Relaxed structures from a DFT study of COOH adsorbed on Mo(110) precovered with 5.3 Cl per nm²

They can include metastable forms and reference structures, such as a clean host or a free molecule. Learned potentials proposed many of the starting structures, and made any amorphous part.

A slab (CCl6HMo64O2), relaxed in rev-vdW-DF2 with the first 32 atoms held:
74
Lattice="10.9074 0 0 -3.6358 10.2836 0 0 0 22.5" pbc="T T F"
Mo 0 0 6
Mo 2.727 0 6
Mo 5.454 0 6
Mo 8.181 0 6
Mo -0.909 2.571 6
Mo 1.818 2.571 6
Mo 4.545 2.571 6
Mo 7.272 2.571 6
Mo -1.818 5.142 6
Mo 0.909 5.142 6
Mo 3.636 5.142 6
Mo 6.363 5.142 6
Mo -2.727 7.713 6
Mo 0 7.713 6
Mo 2.727 7.713 6
Mo 5.454 7.713 6
Mo 0.909 1.285 8.226
Mo 3.636 1.285 8.226
Mo 6.363 1.285 8.226
Mo 9.089 1.285 8.226
Mo 0 3.856 8.226
Mo 2.727 3.856 8.226
Mo 5.454 3.856 8.226
Mo 8.181 3.856 8.226
Mo -0.909 6.427 8.226
Mo 1.818 6.427 8.226
Mo 4.545 6.427 8.226
Mo 7.272 6.427 8.226
Mo -1.818 8.998 8.226
Mo 0.909 8.998 8.226
Mo 3.636 8.998 8.226
Mo 6.363 8.998 8.226
Mo 4.532 2.535 10.423
Mo -1.821 5.148 10.444
Mo -3.615 10.274 10.409
Mo 8.179 0.01 10.478
Mo 1.821 2.557 10.455
Mo 7.278 2.574 10.476
Mo 9.991 2.581 10.483
Mo 0.921 5.126 10.474
Mo 3.645 5.13 10.488
Mo 6.373 5.143 10.471
Mo -2.717 7.727 10.454
Mo 0.004 7.71 10.458
Mo 2.741 7.705 10.481
Mo 5.472 7.716 10.454
Mo -0.901 10.259 10.488
Mo 1.817 10.277 10.472
Mo 9.17 1.222 12.533
Mo 0.972 1.265 12.644
Mo 3.634 1.341 12.593
Mo -0.09 3.945 12.618
Mo 5.473 3.87 12.604
Mo -0.814 6.415 12.615
Mo 7.263 6.399 12.598
Mo 1.791 6.47 12.599
Mo 6.403 8.914 12.647
Mo 3.61 9.005 12.588
Mo -1.947 9.072 12.636
Mo 6.383 1.306 12.708
Mo 2.81 3.791 12.698
Mo 4.596 6.426 12.74
Mo 1.001 8.947 12.724
Mo 8.256 3.88 12.78
C 6.243 4.711 14.392
O 7.516 5.173 14.382
Cl 4.813 0.509 14.592
Cl 8.063 2 14.588
Cl 0.994 2.873 14.584
Cl 2.942 5.602 14.561
Cl -0.777 8.042 14.561
Cl 4.914 8.372 14.616
O 5.718 4.687 15.63
H 6.378 5.068 16.253

A slab (CCl6HMo64O2), relaxed in rev-vdW-DF2 with the first 32 atoms held:
74
Lattice="10.9074 0 0 -3.6358 10.2836 0 0 0 22.5" pbc="T T F"
Mo 0 0 6
Mo 2.727 0 6
Mo 5.454 0 6
Mo 8.181 0 6
Mo -0.909 2.571 6
Mo 1.818 2.571 6
Mo 4.545 2.571 6
Mo 7.272 2.571 6
Mo -1.818 5.142 6
Mo 0.909 5.142 6
Mo 3.636 5.142 6
Mo 6.363 5.142 6
Mo -2.727 7.713 6
Mo 0 7.713 6
Mo 2.727 7.713 6
Mo 5.454 7.713 6
Mo 0.909 1.285 8.226
Mo 3.636 1.285 8.226
Mo 6.363 1.285 8.226
Mo 9.089 1.285 8.226
Mo 0 3.856 8.226
Mo 2.727 3.856 8.226
Mo 5.454 3.856 8.226
Mo 8.181 3.856 8.226
Mo -0.909 6.427 8.226
Mo 1.818 6.427 8.226
Mo 4.545 6.427 8.226
Mo 7.272 6.427 8.226
Mo -1.818 8.998 8.226
Mo 0.909 8.998 8.226
Mo 3.636 8.998 8.226
Mo 6.363 8.998 8.226
Mo 10.888 0.013 10.426
Mo -1.794 5.123 10.438
Mo 3.619 5.16 10.448
Mo 1.829 10.269 10.442
Mo 4.519 10.266 10.417
Mo 1.814 2.566 10.464
Mo 4.546 2.573 10.484
Mo 7.278 2.569 10.498
Mo 9.993 2.582 10.469
Mo 0.93 5.142 10.452
Mo 6.372 5.142 10.49
Mo -2.727 7.716 10.48
Mo -0.005 7.706 10.458
Mo 2.721 7.71 10.478
Mo 5.462 7.718 10.45
Mo -0.903 10.274 10.487
Mo 9.181 1.234 12.613
Mo 3.696 1.256 12.584
Mo -0.028 3.886 12.618
Mo 5.399 3.887 12.557
Mo 7.365 6.347 12.587
Mo 1.812 6.425 12.567
Mo -0.865 6.467 12.631
Mo 3.657 9 12.563
Mo -1.896 9.075 12.574
Mo 0.948 1.311 12.667
Mo 6.359 1.29 12.733
Mo 2.676 3.844 12.741
Mo 4.557 6.452 12.719
Mo 0.918 9.024 12.737
Mo 6.322 9.017 12.656
Mo 8.2 3.917 12.788
C 9.784 2.245 14.366
O -1.257 3.585 14.387
Cl 2.513 2.049 14.604
Cl 6.526 3.08 14.593
Cl 2.974 5.63 14.598
Cl 6.194 7.31 14.568
Cl -0.715 8.135 14.56
Cl 2.525 9.761 14.622
H 10.246 0.828 15.522
O 10.176 1.803 15.582

A slab (CCl6HMo64O2), relaxed in rev-vdW-DF2 with the first 32 atoms held:
74
Lattice="10.9074 0 0 -3.6358 10.2836 0 0 0 22.5" pbc="T T F"
Mo 0 0 6
Mo 2.727 0 6
Mo 5.454 0 6
Mo 8.181 0 6
Mo -0.909 2.571 6
Mo 1.818 2.571 6
Mo 4.545 2.571 6
Mo 7.272 2.571 6
Mo -1.818 5.142 6
Mo 0.909 5.142 6
Mo 3.636 5.142 6
Mo 6.363 5.142 6
Mo -2.727 7.713 6
Mo 0 7.713 6
Mo 2.727 7.713 6
Mo 5.454 7.713 6
Mo 0.909 1.285 8.226
Mo 3.636 1.285 8.226
Mo 6.363 1.285 8.226
Mo 9.089 1.285 8.226
Mo 0 3.856 8.226
Mo 2.727 3.856 8.226
Mo 5.454 3.856 8.226
Mo 8.181 3.856 8.226
Mo -0.909 6.427 8.226
Mo 1.818 6.427 8.226
Mo 4.545 6.427 8.226
Mo 7.272 6.427 8.226
Mo -1.818 8.998 8.226
Mo 0.909 8.998 8.226
Mo 3.636 8.998 8.226
Mo 6.363 8.998 8.226
Mo 7.282 2.563 10.428
Mo 0.015 7.712 10.438
Mo 5.459 7.725 10.442
Mo 7.268 10.267 10.434
Mo 8.171 0.002 10.466
Mo -0.903 2.578 10.461
Mo 1.808 2.568 10.471
Mo 4.542 2.571 10.483
Mo -1.799 5.132 10.465
Mo 0.925 5.126 10.496
Mo 3.652 5.143 10.454
Mo 6.378 5.137 10.475
Mo -2.71 7.704 10.485
Mo 2.721 7.708 10.456
Mo -0.906 10.275 10.485
Mo 1.819 10.273 10.476
Mo 9.087 1.225 12.59
Mo 0.937 1.269 12.63
Mo 3.636 1.298 12.597
Mo 6.39 1.353 12.644
Mo 5.403 3.866 12.621
Mo 4.598 6.364 12.622
Mo 7.213 6.445 12.592
Mo 1.815 6.481 12.611
Mo 3.676 9.014 12.594
Mo -1.913 9.102 12.643
Mo 8.166 3.69 12.66
Mo 2.795 3.832 12.729
Mo -0.082 3.901 12.725
Mo -0.769 6.501 12.669
Mo 0.973 8.899 12.689
Mo 6.446 8.925 12.656
O 8.492 5.575 14.043
C -1.307 4.784 14.251
Cl 4.903 0.39 14.522
Cl 1.271 2.83 14.566
Cl 3.093 5.715 14.581
Cl -0.772 8.168 14.624
Cl 5.163 9.84 14.572
Cl 6.64 3.151 14.651
O -1.066 4.615 15.57
H -1.758 5.094 16.077

A slab (CCl6HMo64O2), relaxed in rev-vdW-DF2 with the first 32 atoms held:
74
Lattice="10.9074 0 0 -3.6358 10.2836 0 0 0 22.5" pbc="T T F"
Mo 0 0 6
Mo 2.727 0 6
Mo 5.454 0 6
Mo 8.181 0 6
Mo -0.909 2.571 6
Mo 1.818 2.571 6
Mo 4.545 2.571 6
Mo 7.272 2.571 6
Mo -1.818 5.142 6
Mo 0.909 5.142 6
Mo 3.636 5.142 6
Mo 6.363 5.142 6
Mo -2.727 7.713 6
Mo 0 7.713 6
Mo 2.727 7.713 6
Mo 5.454 7.713 6
Mo 0.909 1.285 8.226
Mo 3.636 1.285 8.226
Mo 6.363 1.285 8.226
Mo 9.089 1.285 8.226
Mo 0 3.856 8.226
Mo 2.727 3.856 8.226
Mo 5.454 3.856 8.226
Mo 8.181 3.856 8.226
Mo -0.909 6.427 8.226
Mo 1.818 6.427 8.226
Mo 4.545 6.427 8.226
Mo 7.272 6.427 8.226
Mo -1.818 8.998 8.226
Mo 0.909 8.998 8.226
Mo 3.636 8.998 8.226
Mo 6.363 8.998 8.226
Mo 9.987 2.573 10.45
Mo 0.923 5.128 10.449
Mo 6.348 5.151 10.444
Mo 4.543 10.253 10.375
Mo 2.71 0.019 10.455
Mo 5.446 0.009 10.485
Mo 1.811 2.568 10.482
Mo 4.56 2.564 10.456
Mo 7.263 2.565 10.492
Mo 3.638 5.144 10.481
Mo 9.086 5.138 10.492
Mo -2.713 7.707 10.461
Mo 0 7.718 10.48
Mo 2.718 7.719 10.451
Mo 5.466 7.708 10.47
Mo -3.627 10.274 10.479
Mo 2.752 3.843 12.55
Mo -0.852 6.431 12.548
Mo 6.441 1.229 12.579
Mo 0.859 1.325 12.62
Mo 8.164 3.925 12.607
Mo 4.534 6.453 12.568
Mo 0.861 9.024 12.569
Mo 6.286 9.054 12.557
Mo 3.623 1.29 12.719
Mo 9.111 1.281 12.658
Mo 5.499 3.87 12.729
Mo 1.821 6.43 12.746
Mo 7.282 6.437 12.733
Mo -1.802 9.027 12.735
Mo 3.642 8.971 12.656
Mo 0.006 3.841 12.758
C 9.466 2.374 14.426
O 9.401 3.713 14.37
Cl 2.031 0.513 14.636
Cl 5.27 2.077 14.574
Cl 1.637 4.649 14.607
Cl 5.642 5.654 14.62
Cl -2.018 7.221 14.581
Cl 2.123 8.256 14.586
H 9.705 0.991 15.685
O 9.692 1.97 15.691

A slab (CCl6HMo64O2), relaxed in rev-vdW-DF2 with the first 32 atoms held:
74
Lattice="10.9074 0 0 -3.6358 10.2836 0 0 0 22.5" pbc="T T F"
Mo 0 0 6
Mo 2.727 0 6
Mo 5.454 0 6
Mo 8.181 0 6
Mo -0.909 2.571 6
Mo 1.818 2.571 6
Mo 4.545 2.571 6
Mo 7.272 2.571 6
Mo -1.818 5.142 6
Mo 0.909 5.142 6
Mo 3.636 5.142 6
Mo 6.363 5.142 6
Mo -2.727 7.713 6
Mo 0 7.713 6
Mo 2.727 7.713 6
Mo 5.454 7.713 6
Mo 0.909 1.285 8.226
Mo 3.636 1.285 8.226
Mo 6.363 1.285 8.226
Mo 9.089 1.285 8.226
Mo 0 3.856 8.226
Mo 2.727 3.856 8.226
Mo 5.454 3.856 8.226
Mo 8.181 3.856 8.226
Mo -0.909 6.427 8.226
Mo 1.818 6.427 8.226
Mo 4.545 6.427 8.226
Mo 7.272 6.427 8.226
Mo -1.818 8.998 8.226
Mo 0.909 8.998 8.226
Mo 3.636 8.998 8.226
Mo 6.363 8.998 8.226
Mo 0.928 5.137 10.386
Mo -2.703 7.696 10.423
Mo 2.717 0.01 10.474
Mo -0.888 2.571 10.467
Mo 1.83 2.556 10.506
Mo 4.548 2.568 10.466
Mo 7.277 2.567 10.478
Mo 3.65 5.129 10.488
Mo 6.359 5.134 10.468
Mo 9.085 5.146 10.48
Mo -0.007 7.716 10.472
Mo 2.725 7.7 10.46
Mo 5.461 7.703 10.473
Mo -3.622 10.268 10.476
Mo 1.826 10.276 10.482
Mo 4.54 10.272 10.452
Mo -0.808 6.381 12.543
Mo 6.281 1.324 12.616
Mo 8.167 3.821 12.577
Mo 0.069 3.873 12.634
Mo 2.641 3.951 12.615
Mo 1.87 6.401 12.643
Mo 4.564 6.487 12.598
Mo 6.391 8.946 12.554
Mo 0.891 9.041 12.561
Mo 9.074 1.108 12.68
Mo 3.698 1.23 12.703
Mo 0.799 1.272 12.729
Mo 5.564 3.807 12.711
Mo 7.311 6.438 12.711
Mo -1.863 8.966 12.698
Mo 3.713 8.972 12.758
O 9.502 3.159 14.117
C -0.433 2.208 14.286
Cl 2.038 8.017 14.548
Cl 2.14 0.296 14.648
Cl 7.514 0.518 14.6
Cl 3.837 3.08 14.569
Cl 5.77 5.699 14.6
Cl -1.939 7.14 14.578
O -0.256 2.033 15.613
H 0.483 1.4 15.737
